Relaxed crystal structures

Eu2H3I (P-3m1), relaxed in r2SCAN:
{"group": "P-3m1", "cell": {"a": 4.132, "c": 7.502}, "sites": [["Eu", "2d", "1/3", "2/3", 0.1777], ["H", "1a", 0, 0, 0], ["H", "2d", "1/3", "2/3", 0.8593], ["I", "1b", 0, 0, 0.5]]}

CsLiZn2Sb2 (P-3m1), relaxed in r2SCAN:
{"group": "P-3m1", "cell": {"a": 4.502, "c": 9.468}, "sites": [["Sb", "2d", "1/3", "2/3", 0.1969], ["Li", "1a", 0, 0, 0], ["Zn", "2d", "1/3", "2/3", 0.8706], ["Cs", "1b", 0, 0, 0.5]]}

HgZr2AsTe2 (P-3m1), relaxed in r2SCAN:
{"group": "P-3m1", "cell": {"a": 3.909, "c": 12.776}, "sites": [["Zr", "2d", "1/3", "2/3", 0.1195], ["As", "1a", 0, 0, 0], ["Te", "2d", "1/3", "2/3", 0.7365], ["Hg", "1b", 0, 0, 0.5]]}

CsZr2AsTe2 (P-3m1), relaxed in r2SCAN:
{"group": "P-3m1", "cell": {"a": 4.086, "c": 12.153}, "sites": [["Zr", "2d", "1/3", "2/3", 0.113], ["As", "1a", 0, 0, 0], ["Te", "2d", "1/3", "2/3", 0.7374], ["Cs", "1b", 0, 0, 0.5]]}

TlZr2BBr2 (P-3m1), relaxed in r2SCAN:
{"group": "P-3m1", "cell": {"a": 3.569, "c": 12.668}, "sites": [["Zr", "2d", "1/3", "2/3", 0.0986], ["B", "1a", 0, 0, 0], ["Br", "2d", "1/3", "2/3", 0.7474], ["Tl", "1b", 0, 0, 0.5]]}

TlZr2BI2 (P-3m1), relaxed in r2SCAN:
{"group": "P-3m1", "cell": {"a": 3.695, "c": 13.18}, "sites": [["Zr", "2d", "1/3", "2/3", 0.0926], ["B", "1a", 0, 0, 0], ["I", "2d", "1/3", "2/3", 0.7457], ["Tl", "1b", 0, 0, 0.5]]}

TlHf2AsTe2 (P-3m1), relaxed in BEEF-vdW:
{"group": "P-3m1", "cell": {"a": 3.924, "c": 12.694}, "sites": [["Hf", "2d", "1/3", "2/3", 0.114], ["As", "1a", 0, 0, 0], ["Te", "2d", "1/3", "2/3", 0.7404], ["Tl", "1b", 0, 0, 0.5]]}

NaLa (P-3m1), relaxed in BEEF-vdW:
{"group": "P-3m1", "cell": {"a": 3.712, "c": 18.781}, "sites": [["La", "2d", "1/3", "2/3", 0.1607], ["La", "1a", 0, 0, 0], ["Na", "2d", "1/3", "2/3", 0.6659], ["Na", "1b", 0, 0, 0.5]]}

Na3La2Th (P-3m1), relaxed in BEEF-vdW:
{"group": "P-3m1", "cell": {"a": 3.666, "c": 18.659}, "sites": [["La", "2d", "1/3", "2/3", 0.155], ["Th", "1a", 0, 0, 0], ["Na", "2d", "1/3", "2/3", 0.6668], ["Na", "1b", 0, 0, 0.5]]}

NaLa (P-3m1), relaxed in r2SCAN:
{"group": "P-3m1", "cell": {"a": 3.748, "c": 31.054}, "sites": [["La", "1a", 0, 0, 0], ["La", "2d", "1/3", "2/3", 0.0978], ["La", "2c", 0, 0, 0.1934], ["Na", "2d", "1/3", "2/3", 0.7006], ["Na", "2d", "1/3", "2/3", 0.4006], ["Na", "1b", 0, 0, 0.5]]}
